Relaxed structures from a DFT study of these cases:
- HfCl4 adsorbed on a full inhibitor layer of benzaldehyde (bound by benzaldehyde → C7H5O* + ½ H2; 2.5 per nm²) on bare Ru(0001)
- the reaction [C7H5O]* + HfCl4 → Cl* + [C7H5O]HfCl3* at a full inhibitor layer of benzaldehyde (bound by benzaldehyde → C7H5O* + ½ H2; 2.5 per nm²) on bare Ru(0001)
- the reaction HfCl4 → HfCl3* + Cl* at a full inhibitor layer of benzaldehyde (bound by benzaldehyde → C7H5O* + ½ H2; 2.5 per nm²) on bare Ru(0001)
- HfCl4 adsorbed on a full inhibitor layer of benzaldehyde (bound by benzaldehyde → C7H5O* + ½ H2; 2.5 per nm²), less one molecule per cell, on bare Ru(0001)
- the reaction HfCl4 → HfCl3* + Cl* at a full inhibitor layer of benzaldehyde (bound by benzaldehyde → C7H5O* + ½ H2; 2.5 per nm²), less one molecule per cell, on bare Ru(0001)

They can include metastable forms and reference structures, such as a clean host or a free molecule. Learned potentials proposed many of the starting structures, and made any amorphous part.

A slab (C28Cl4H20HfO4Ru100), relaxed in r2SCAN+rVV10 with the first 50 atoms held:
157
Lattice="13.485 0 0 -6.7425 11.6784 0 0 0 27.5" pbc="T T F"
Ru 0 1.557 6
Ru 2.697 1.557 6
Ru 5.394 1.557 6
Ru 8.091 1.557 6
Ru 10.788 1.557 6
Ru -1.349 3.893 6
Ru 1.348 3.893 6
Ru 4.045 3.893 6
Ru 6.742 3.893 6
Ru 9.439 3.893 6
Ru -2.697 6.229 6
Ru 0 6.229 6
Ru 2.697 6.229 6
Ru 5.394 6.229 6
Ru 8.091 6.229 6
Ru -4.046 8.564 6
Ru -1.349 8.564 6
Ru 1.348 8.564 6
Ru 4.045 8.564 6
Ru 6.742 8.564 6
Ru -5.394 10.9 6
Ru -2.697 10.9 6
Ru 0 10.9 6
Ru 2.697 10.9 6
Ru 5.394 10.9 6
Ru 1.348 0.779 8.126
Ru 4.045 0.779 8.126
Ru 6.742 0.779 8.126
Ru 9.439 0.779 8.126
Ru 12.136 0.779 8.126
Ru 0 3.114 8.126
Ru 2.697 3.114 8.126
Ru 5.394 3.114 8.126
Ru 8.091 3.114 8.126
Ru 10.788 3.114 8.126
Ru -1.349 5.45 8.126
Ru 1.348 5.45 8.126
Ru 4.045 5.45 8.126
Ru 6.742 5.45 8.126
Ru 9.439 5.45 8.126
Ru -2.697 7.786 8.126
Ru 0 7.786 8.126
Ru 2.697 7.786 8.126
Ru 5.394 7.786 8.126
Ru 8.091 7.786 8.126
Ru -4.046 10.121 8.126
Ru -1.349 10.121 8.126
Ru 1.348 10.121 8.126
Ru 4.045 10.121 8.126
Ru 6.742 10.121 8.126
Ru 0.009 1.564 10.223
Ru 2.715 1.558 10.247
Ru 8.083 1.565 10.247
Ru 10.775 1.561 10.24
Ru -1.349 3.895 10.237
Ru 4.05 3.891 10.241
Ru 6.747 3.894 10.248
Ru 9.431 3.896 10.249
Ru -2.703 6.229 10.243
Ru 2.707 6.225 10.244
Ru 8.081 6.229 10.221
Ru -1.343 8.561 10.245
Ru 1.348 8.555 10.23
Ru 4.042 8.565 10.235
Ru 6.738 8.572 10.25
Ru 0.009 10.896 10.24
Ru 2.692 10.897 10.247
Ru 5.395 10.905 10.244
Ru 5.395 1.56 10.254
Ru 1.352 3.894 10.255
Ru 0.002 6.211 10.251
Ru 5.384 6.235 10.254
Ru -4.042 8.567 10.26
Ru -5.392 10.886 10.257
Ru -2.686 10.884 10.251
Ru 1.35 0.791 12.245
Ru 4.068 0.75 12.305
Ru 6.721 0.79 12.296
Ru 9.431 0.765 12.326
Ru 12.156 0.786 12.304
Ru 5.396 3.072 12.284
Ru 10.795 3.104 12.324
Ru 6.676 5.448 12.306
Ru -1.376 5.479 12.35
Ru 4.021 5.467 12.279
Ru 9.434 5.47 12.304
Ru -2.662 7.76 12.291
Ru -0.046 7.764 12.279
Ru 2.709 7.787 12.275
Ru 5.368 7.766 12.289
Ru 8.087 7.817 12.331
Ru -4.013 10.15 12.349
Ru 6.762 10.139 12.32
Ru 0.04 3.099 12.377
Ru 2.733 3.083 12.4
Ru 8.071 3.061 12.433
Ru 1.372 5.466 12.364
Ru -1.353 10.103 12.356
Ru 1.318 10.055 12.388
Ru 4.04 10.101 12.375
C -1.287 4.18 13.961
C 5.415 11.284 13.966
C -2.401 10.306 14.073
O -3.23 11.346 14.077
C 7.959 4.823 14.344
C 8.419 0.004 14.448
C 9.789 0.389 14.43
C 8.024 3.344 14.354
O 11.256 3.396 14.37
C 0.103 4.019 14.401
C 6.689 5.487 14.432
C 9.191 5.561 14.438
C 6.675 6.924 14.381
O 6.426 10.588 14.373
C 4.037 10.996 14.392
C 2.093 2.549 14.528
C 0.649 2.702 14.512
C 2.941 3.693 14.523
C 2.368 5.023 14.507
C 0.958 5.198 14.475
C 9.124 6.99 14.46
C 7.886 7.689 14.489
C 2.248 9.284 14.526
C 3.651 9.621 14.51
C 1.269 10.312 14.549
H 7.676 0.747 14.714
H 5.743 7.418 14.665
H -0.769 8.25 14.735
H 10.081 1.346 14.848
H -3.468 7.521 14.766
H 2.513 1.61 14.874
H 0.022 1.89 14.86
H 3.953 3.572 14.893
H 5.842 4.957 14.854
H 10.047 5.059 14.867
H 2.987 5.842 14.862
H 0.516 6.105 14.873
H 1.954 8.289 14.855
H 7.836 8.701 14.871
H 4.372 8.898 14.868
H 0.282 10.113 14.941
C -2.374 9.545 15.335
O 8.058 2.71 15.44
C -1.463 8.498 15.538
Cl 5.398 1.566 16.044
H -3.987 10.659 16.216
C -3.287 9.844 16.358
C -1.476 7.757 16.708
H -0.77 6.946 16.847
Hf 7.207 2.414 17.362
C -3.307 9.092 17.522
Cl 7.477 4.735 17.673
C -2.406 8.047 17.702
Cl 9.02 1.013 17.828
H -4.03 9.32 18.295
H -2.428 7.461 18.613
Cl 6.047 2.087 19.38

A slab (C28Cl4H20HfO4Ru100), relaxed in r2SCAN+rVV10 with the first 50 atoms held:
157
Lattice="13.485 0 0 -6.7425 11.6784 0 0 0 27.5" pbc="T T F"
Ru 0 1.557 6
Ru 2.697 1.557 6
Ru 5.394 1.557 6
Ru 8.091 1.557 6
Ru 10.788 1.557 6
Ru -1.349 3.893 6
Ru 1.348 3.893 6
Ru 4.045 3.893 6
Ru 6.742 3.893 6
Ru 9.439 3.893 6
Ru -2.697 6.229 6
Ru 0 6.229 6
Ru 2.697 6.229 6
Ru 5.394 6.229 6
Ru 8.091 6.229 6
Ru -4.046 8.564 6
Ru -1.349 8.564 6
Ru 1.348 8.564 6
Ru 4.045 8.564 6
Ru 6.742 8.564 6
Ru -5.394 10.9 6
Ru -2.697 10.9 6
Ru 0 10.9 6
Ru 2.697 10.9 6
Ru 5.394 10.9 6
Ru 1.348 0.779 8.126
Ru 4.045 0.779 8.126
Ru 6.742 0.779 8.126
Ru 9.439 0.779 8.126
Ru 12.136 0.779 8.126
Ru 0 3.114 8.126
Ru 2.697 3.114 8.126
Ru 5.394 3.114 8.126
Ru 8.091 3.114 8.126
Ru 10.788 3.114 8.126
Ru -1.349 5.45 8.126
Ru 1.348 5.45 8.126
Ru 4.045 5.45 8.126
Ru 6.742 5.45 8.126
Ru 9.439 5.45 8.126
Ru -2.697 7.786 8.126
Ru 0 7.786 8.126
Ru 2.697 7.786 8.126
Ru 5.394 7.786 8.126
Ru 8.091 7.786 8.126
Ru -4.046 10.121 8.126
Ru -1.349 10.121 8.126
Ru 1.348 10.121 8.126
Ru 4.045 10.121 8.126
Ru 6.742 10.121 8.126
Ru 5.384 1.552 10.24
Ru 8.092 1.553 10.236
Ru -1.346 3.891 10.23
Ru 4.058 3.898 10.238
Ru 6.758 3.891 10.235
Ru 9.449 3.894 10.242
Ru -2.699 6.238 10.228
Ru 0.004 6.221 10.242
Ru 2.714 6.23 10.24
Ru 5.396 6.232 10.246
Ru 8.085 6.23 10.249
Ru -4.045 8.562 10.249
Ru -1.337 8.557 10.236
Ru 1.343 8.556 10.238
Ru 6.738 8.565 10.242
Ru -5.396 10.903 10.249
Ru -0.008 10.879 10.241
Ru 2.695 10.899 10.226
Ru 5.392 10.905 10.249
Ru -0.003 1.569 10.265
Ru 2.695 1.569 10.26
Ru 10.792 1.551 10.257
Ru 1.35 3.899 10.261
Ru 4.047 8.564 10.253
Ru -2.688 10.884 10.255
Ru 1.353 0.748 12.288
Ru 4.087 0.758 12.292
Ru 6.74 0.767 12.259
Ru 9.413 0.807 12.315
Ru 5.417 3.081 12.295
Ru 8.103 3.077 12.309
Ru 10.784 3.114 12.334
Ru -1.369 5.481 12.324
Ru 4.029 5.482 12.274
Ru 9.443 5.482 12.348
Ru -2.663 7.763 12.277
Ru -0.051 7.786 12.283
Ru 2.713 7.789 12.276
Ru 5.387 7.775 12.277
Ru -4.059 10.114 12.281
Ru 4.047 10.086 12.305
Ru 6.768 10.134 12.295
Ru 12.18 0.798 12.436
Ru 0.064 3.13 12.392
Ru 2.734 3.125 12.369
Ru 1.377 5.51 12.353
Ru 6.739 5.463 12.366
Ru 8.067 7.797 12.375
Ru -1.399 10.111 12.401
Ru 1.319 10.076 12.371
C 7.025 3.631 13.953
C -1.252 4.232 13.957
C -1.944 10.749 14.238
O 4.378 0.281 14.305
C 11.922 0.515 14.308
C 3.857 11.559 14.333
C 9.411 0.682 14.444
O 5.925 3.094 14.36
O 11.308 3.443 14.391
C 0.149 4.174 14.406
C 7.484 4.961 14.383
C 3.828 10.121 14.437
C 1.407 11.675 14.421
C 0.813 2.917 14.512
C 2.263 2.866 14.525
C 3.013 4.069 14.478
C 8.918 5.165 14.467
C 2.331 5.344 14.485
C 0.913 5.408 14.465
C 6.576 6.063 14.494
C 9.427 6.476 14.517
C 7.13 7.404 14.502
C 8.538 7.615 14.52
C 2.539 9.481 14.451
C 1.341 10.246 14.527
Cl -5.308 10.975 14.461
H 7.258 0.569 14.694
H -1.376 8.134 14.69
H 9.486 1.686 14.845
H 4.052 4.03 14.784
H 9.534 4.345 14.809
H 2.889 6.209 14.828
H 0.405 6.301 14.817
H 6.498 8.216 14.846
H 2.491 8.438 14.762
H 2.752 1.97 14.887
H 0.253 2.067 14.855
H 5.566 5.906 14.856
H -3.043 6.623 14.861
H -4.564 8.546 14.914
H 4.678 9.614 14.886
H 0.447 9.789 14.922
O 12.548 0.556 15.447
C -1.92 10.028 15.532
C -1.612 8.667 15.614
H 4.303 0.102 16.655
C -2.212 10.724 16.714
C -1.616 8.008 16.833
H -1.386 6.949 16.879
Hf -6.529 11.545 16.875
Cl 7.39 9.299 17.352
Cl 1.904 1.313 17.549
C -2.217 10.065 17.933
C -1.925 8.706 17.998
Cl 12.143 0.242 18.563
H -2.457 10.613 18.837
H -1.936 8.192 18.951

A slab (C28H20O4Ru100), relaxed in r2SCAN+rVV10 with the first 50 atoms held:
152
Lattice="13.485 0 0 -6.7425 11.6784 0 0 0 27.5" pbc="T T F"
Ru 0 1.557 6
Ru 2.697 1.557 6
Ru 5.394 1.557 6
Ru 8.091 1.557 6
Ru 10.788 1.557 6
Ru -1.349 3.893 6
Ru 1.348 3.893 6
Ru 4.045 3.893 6
Ru 6.742 3.893 6
Ru 9.439 3.893 6
Ru -2.697 6.229 6
Ru 0 6.229 6
Ru 2.697 6.229 6
Ru 5.394 6.229 6
Ru 8.091 6.229 6
Ru -4.046 8.564 6
Ru -1.349 8.564 6
Ru 1.348 8.564 6
Ru 4.045 8.564 6
Ru 6.742 8.564 6
Ru -5.394 10.9 6
Ru -2.697 10.9 6
Ru 0 10.9 6
Ru 2.697 10.9 6
Ru 5.394 10.9 6
Ru 1.348 0.779 8.126
Ru 4.045 0.779 8.126
Ru 6.742 0.779 8.126
Ru 9.439 0.779 8.126
Ru 12.136 0.779 8.126
Ru 0 3.114 8.126
Ru 2.697 3.114 8.126
Ru 5.394 3.114 8.126
Ru 8.091 3.114 8.126
Ru 10.788 3.114 8.126
Ru -1.349 5.45 8.126
Ru 1.348 5.45 8.126
Ru 4.045 5.45 8.126
Ru 6.742 5.45 8.126
Ru 9.439 5.45 8.126
Ru -2.697 7.786 8.126
Ru 0 7.786 8.126
Ru 2.697 7.786 8.126
Ru 5.394 7.786 8.126
Ru 8.091 7.786 8.126
Ru -4.046 10.121 8.126
Ru -1.349 10.121 8.126
Ru 1.348 10.121 8.126
Ru 4.045 10.121 8.126
Ru 6.742 10.121 8.126
Ru 0.006 1.566 10.223
Ru 2.714 1.559 10.243
Ru 8.087 1.554 10.219
Ru 10.782 1.561 10.242
Ru -1.348 3.899 10.235
Ru 4.053 3.892 10.249
Ru 6.75 3.889 10.244
Ru 9.442 3.897 10.242
Ru -2.699 6.237 10.234
Ru 0.005 6.213 10.25
Ru 2.711 6.226 10.247
Ru 5.387 6.23 10.242
Ru 8.083 6.232 10.239
Ru -1.343 8.558 10.242
Ru 1.35 8.559 10.228
Ru 4.045 8.572 10.247
Ru 6.736 8.57 10.245
Ru 0.007 10.886 10.231
Ru 5.387 10.912 10.242
Ru 5.389 1.555 10.256
Ru 1.353 3.894 10.256
Ru -4.046 8.564 10.265
Ru -5.391 10.891 10.251
Ru -2.688 10.884 10.252
Ru 2.69 10.896 10.26
Ru 1.348 0.795 12.244
Ru 4.056 0.739 12.296
Ru 6.746 0.759 12.265
Ru 12.165 0.784 12.31
Ru 5.41 3.072 12.316
Ru 8.108 3.079 12.312
Ru 10.777 3.111 12.325
Ru -1.378 5.483 12.344
Ru 4.026 5.482 12.277
Ru 9.419 5.473 12.325
Ru -2.659 7.755 12.292
Ru -0.035 7.771 12.28
Ru 2.71 7.785 12.267
Ru 5.378 7.762 12.283
Ru -4.004 10.14 12.35
Ru -1.35 10.096 12.346
Ru 6.763 10.148 12.311
Ru 9.401 0.787 12.359
Ru 0.037 3.103 12.382
Ru 2.721 3.087 12.39
Ru 1.376 5.47 12.364
Ru 6.726 5.455 12.365
Ru 8.059 7.824 12.35
Ru 1.325 10.065 12.43
Ru 4.02 10.113 12.391
C 7.077 3.668 13.962
C -1.326 4.213 13.965
C 5.428 11.253 13.958
C -2.401 10.305 14.055
O -3.209 11.366 14.09
O 5.984 3.112 14.373
O 11.217 3.429 14.379
C 0.063 4.033 14.4
C 7.473 5.02 14.385
C 8.888 5.365 14.449
O 6.425 10.542 14.375
C 4.042 11.045 14.404
C 8.507 0.329 14.519
C 9.907 0.529 14.473
C 2.035 2.542 14.528
C 0.594 2.71 14.516
C 2.896 3.675 14.526
C 2.334 5.009 14.514
C 0.93 5.202 14.475
C 6.459 6.028 14.492
C 9.24 6.739 14.498
C 6.858 7.413 14.47
C 8.239 7.771 14.514
C 3.52 9.716 14.522
C 2.077 9.542 14.558
C 1.212 10.669 14.558
H -0.687 8.329 14.719
H 7.869 1.146 14.84
H 10.335 1.465 14.812
H 2.442 1.589 14.85
H 9.583 4.622 14.823
H 5.462 5.761 14.825
H -3.239 7.003 14.806
H 6.15 8.187 14.755
H -0.042 1.902 14.855
H 3.921 3.554 14.856
H 2.961 5.827 14.856
H 0.494 6.12 14.853
H 1.689 8.597 14.927
H -4.981 8.758 14.871
H 4.149 8.916 14.891
H 0.204 10.556 14.932
C -2.336 9.555 15.326
C -1.377 8.555 15.533
H -3.955 10.64 16.232
C -3.218 9.859 16.375
C -1.317 7.857 16.727
H -0.571 7.082 16.866
C -3.165 9.151 17.566
C -2.219 8.147 17.748
H -3.866 9.383 18.359
H -2.181 7.596 18.68

A slab (C28Cl4H20HfO4Ru100), relaxed in r2SCAN+rVV10 with the first 50 atoms held:
157
Lattice="13.485 0 0 -6.7425 11.6784 0 0 0 27.5" pbc="T T F"
Ru 0 1.557 6
Ru 2.697 1.557 6
Ru 5.394 1.557 6
Ru 8.091 1.557 6
Ru 10.788 1.557 6
Ru -1.349 3.893 6
Ru 1.348 3.893 6
Ru 4.045 3.893 6
Ru 6.742 3.893 6
Ru 9.439 3.893 6
Ru -2.697 6.229 6
Ru 0 6.229 6
Ru 2.697 6.229 6
Ru 5.394 6.229 6
Ru 8.091 6.229 6
Ru -4.046 8.564 6
Ru -1.349 8.564 6
Ru 1.348 8.564 6
Ru 4.045 8.564 6
Ru 6.742 8.564 6
Ru -5.394 10.9 6
Ru -2.697 10.9 6
Ru 0 10.9 6
Ru 2.697 10.9 6
Ru 5.394 10.9 6
Ru 1.348 0.779 8.126
Ru 4.045 0.779 8.126
Ru 6.742 0.779 8.126
Ru 9.439 0.779 8.126
Ru 12.136 0.779 8.126
Ru 0 3.114 8.126
Ru 2.697 3.114 8.126
Ru 5.394 3.114 8.126
Ru 8.091 3.114 8.126
Ru 10.788 3.114 8.126
Ru -1.349 5.45 8.126
Ru 1.348 5.45 8.126
Ru 4.045 5.45 8.126
Ru 6.742 5.45 8.126
Ru 9.439 5.45 8.126
Ru -2.697 7.786 8.126
Ru 0 7.786 8.126
Ru 2.697 7.786 8.126
Ru 5.394 7.786 8.126
Ru 8.091 7.786 8.126
Ru -4.046 10.121 8.126
Ru -1.349 10.121 8.126
Ru 1.348 10.121 8.126
Ru 4.045 10.121 8.126
Ru 6.742 10.121 8.126
Ru 0.007 1.542 10.204
Ru 8.086 1.557 10.213
Ru 1.342 3.872 10.246
Ru 6.745 3.899 10.234
Ru 9.447 3.899 10.219
Ru -2.69 6.245 10.209
Ru -0.02 6.225 10.234
Ru 2.715 6.234 10.226
Ru 8.092 6.224 10.25
Ru -4.036 8.58 10.231
Ru -1.339 8.567 10.232
Ru 1.348 8.573 10.242
Ru 6.75 8.553 10.234
Ru -5.389 10.899 10.247
Ru -0.009 10.885 10.239
Ru 5.377 10.904 10.231
Ru 10.801 1.53 10.27
Ru 2.701 1.577 10.271
Ru 5.385 1.563 10.262
Ru -1.334 3.897 10.259
Ru 4.051 3.907 10.277
Ru 5.405 6.217 10.265
Ru 4.043 8.575 10.252
Ru -2.689 10.901 10.25
Ru 2.685 10.898 10.257
Ru 1.354 0.793 12.277
Ru 4.043 0.781 12.302
Ru 6.752 0.768 12.256
Ru 5.422 3.094 12.329
Ru 8.132 3.102 12.29
Ru 10.751 3.106 12.275
Ru 1.341 5.544 12.273
Ru 9.508 5.459 12.335
Ru -2.671 7.77 12.266
Ru -0.058 7.815 12.263
Ru 2.725 7.779 12.262
Ru 5.412 7.783 12.259
Ru -4.053 10.122 12.27
Ru 6.774 10.088 12.281
Ru 9.4 0.811 12.372
Ru 12.146 0.787 12.406
Ru -0.07 3.138 12.445
Ru 2.717 3.111 12.412
Ru -1.273 5.444 12.377
Ru 4.06 5.511 12.406
Ru 6.796 5.491 12.413
Ru 8.118 7.818 12.376
Ru -1.417 10.136 12.402
Ru 1.29 10.084 12.448
Ru 3.973 10.093 12.416
C 7.146 3.765 13.931
C 5.258 10.933 13.864
C -0.373 4.561 14.011
Cl -0.019 1.45 14.245
C -2.152 10.693 14.204
O 4.085 0.194 14.3
C 1.085 4.768 14.289
O 6.266 10.278 14.321
O 6.101 3.17 14.389
C 7.72 5.045 14.397
C 9.176 5.118 14.435
C 1.687 6.067 14.363
C 3.923 11.01 14.428
C 8.526 0.561 14.512
C 9.941 0.593 14.468
C 1.939 3.601 14.502
C 3.948 4.99 14.519
C 3.142 6.162 14.452
C 6.954 6.253 14.523
C -3.657 6.376 14.455
C 7.635 7.532 14.537
C 9.049 7.598 14.472
C 1.095 10.969 14.538
C 3.326 3.695 14.565
C 1.811 9.741 14.596
C 3.259 9.757 14.556
H 1.081 6.908 14.684
H -0.832 8.397 14.72
H 7.979 1.433 14.849
H 10.476 1.464 14.829
H 9.706 4.237 14.781
H -2.631 6.421 14.797
H -3.949 8.5 14.815
H 5.965 6.25 14.949
H 3.563 7.074 14.857
H 7.095 8.392 14.911
H 3.828 8.918 14.933
H 0.08 10.977 14.9
H 1.504 2.728 14.952
H 3.895 2.868 14.971
H 4.918 5.026 14.98
H 1.316 8.888 15.04
O -1.111 4.2 15.144
C -2.106 9.936 15.479
C -1.354 8.764 15.604
H -3.399 11.311 16.502
C -2.815 10.404 16.596
C -1.296 8.08 16.805
H -0.687 7.185 16.891
Hf -1.308 3.853 16.993
Cl 11.854 1.591 17.427
Cl 10.341 5.035 17.79
C -2.776 9.703 17.792
C -2.012 8.545 17.905
Cl 0.644 4.622 17.984
H -3.344 10.06 18.642
H -1.983 7.999 18.84

A slab (C28Cl4H20HfO4Ru100), relaxed in r2SCAN+rVV10 with the first 50 atoms held:
157
Lattice="13.485 0 0 -6.7425 11.6784 0 0 0 27.5" pbc="T T F"
Ru 0 1.557 6
Ru 2.697 1.557 6
Ru 5.394 1.557 6
Ru 8.091 1.557 6
Ru 10.788 1.557 6
Ru -1.349 3.893 6
Ru 1.348 3.893 6
Ru 4.045 3.893 6
Ru 6.742 3.893 6
Ru 9.439 3.893 6
Ru -2.697 6.229 6
Ru 0 6.229 6
Ru 2.697 6.229 6
Ru 5.394 6.229 6
Ru 8.091 6.229 6
Ru -4.046 8.564 6
Ru -1.349 8.564 6
Ru 1.348 8.564 6
Ru 4.045 8.564 6
Ru 6.742 8.564 6
Ru -5.394 10.9 6
Ru -2.697 10.9 6
Ru 0 10.9 6
Ru 2.697 10.9 6
Ru 5.394 10.9 6
Ru 1.348 0.779 8.126
Ru 4.045 0.779 8.126
Ru 6.742 0.779 8.126
Ru 9.439 0.779 8.126
Ru 12.136 0.779 8.126
Ru 0 3.114 8.126
Ru 2.697 3.114 8.126
Ru 5.394 3.114 8.126
Ru 8.091 3.114 8.126
Ru 10.788 3.114 8.126
Ru -1.349 5.45 8.126
Ru 1.348 5.45 8.126
Ru 4.045 5.45 8.126
Ru 6.742 5.45 8.126
Ru 9.439 5.45 8.126
Ru -2.697 7.786 8.126
Ru 0 7.786 8.126
Ru 2.697 7.786 8.126
Ru 5.394 7.786 8.126
Ru 8.091 7.786 8.126
Ru -4.046 10.121 8.126
Ru -1.349 10.121 8.126
Ru 1.348 10.121 8.126
Ru 4.045 10.121 8.126
Ru 6.742 10.121 8.126
Ru 8.097 1.541 10.228
Ru 0.003 1.562 10.229
Ru -1.337 3.898 10.245
Ru 1.355 3.875 10.212
Ru 6.743 3.9 10.232
Ru 9.452 3.902 10.219
Ru -2.69 6.248 10.216
Ru -0.015 6.225 10.234
Ru 2.718 6.233 10.239
Ru -4.035 8.571 10.243
Ru -1.337 8.561 10.237
Ru -5.395 10.891 10.228
Ru -0.004 10.877 10.245
Ru 2.677 10.897 10.229
Ru 5.387 10.898 10.238
Ru 10.794 1.535 10.257
Ru 2.698 1.563 10.27
Ru 5.394 1.559 10.252
Ru 4.048 3.899 10.274
Ru 5.403 6.211 10.291
Ru 8.088 6.224 10.256
Ru 1.35 8.575 10.251
Ru 4.046 8.578 10.26
Ru 6.742 8.551 10.256
Ru -2.687 10.887 10.257
Ru 1.324 0.765 12.273
Ru 4.09 0.769 12.294
Ru 6.77 0.762 12.265
Ru 12.148 0.813 12.277
Ru -0.055 3.143 12.335
Ru 5.418 3.096 12.321
Ru 8.113 3.105 12.265
Ru 10.787 3.108 12.268
Ru 1.332 5.52 12.268
Ru 9.5 5.457 12.337
Ru -2.667 7.773 12.279
Ru -0.053 7.807 12.277
Ru 2.679 7.782 12.263
Ru 5.383 7.776 12.305
Ru -4.073 10.136 12.286
Ru 6.786 10.143 12.281
Ru 9.429 0.849 12.386
Ru 2.704 3.068 12.385
Ru -1.299 5.435 12.377
Ru 4.017 5.458 12.394
Ru 6.79 5.483 12.419
Ru 8.113 7.789 12.379
Ru -1.391 10.119 12.408
Ru 4.091 10.12 12.425
Ru 1.343 10.064 12.495
C 7.144 3.723 13.935
C -0.561 4.346 13.983
C 4.508 9.307 14.121
C -2.019 10.747 14.221
O 4.326 0.282 14.322
C 0.89 4.515 14.254
Cl -5.463 10.951 14.285
C 8.19 0.563 14.445
O 6.07 3.168 14.382
C 1.722 3.322 14.438
C 7.74 4.984 14.41
C 9.193 5.041 14.437
C 1.493 5.813 14.394
C 9.555 0.983 14.54
C 3.127 3.439 14.541
C 3.738 4.757 14.543
C 2.932 5.915 14.51
C 6.98 6.184 14.548
C -3.627 6.29 14.473
C 9.089 7.514 14.491
C 3.518 10.28 14.528
C 3.841 11.675 14.463
C 7.678 7.459 14.559
O 4.987 8.261 14.566
C 2.122 9.86 14.611
C 1.112 10.844 14.588
H 11.614 0.293 14.662
H 7.417 1.288 14.694
H 0.873 6.64 14.728
H 1.237 2.406 14.763
H 9.722 4.154 14.757
H -2.594 6.325 14.795
H -3.903 8.42 14.817
H -0.77 8.412 14.776
H 9.79 1.983 14.884
H 3.706 2.612 14.933
H 5.975 6.167 14.94
H 3.359 6.843 14.876
H 7.152 8.318 14.945
H 4.731 4.809 14.959
H 1.908 8.884 15.036
H 0.143 10.613 14.995
O -1.284 3.846 15.076
C -2.075 9.957 15.479
C -1.373 8.755 15.617
H -3.392 11.344 16.45
C -2.855 10.41 16.552
C -1.455 8.013 16.783
Hf -1.29 3.301 16.883
H -0.892 7.091 16.88
Cl -0.476 1.124 16.964
Cl 10 3.435 17.643
C -2.957 9.652 17.709
C -2.261 8.453 17.829
Cl 0.152 4.714 18.032
H -3.584 9.998 18.523
H -2.339 7.865 18.736
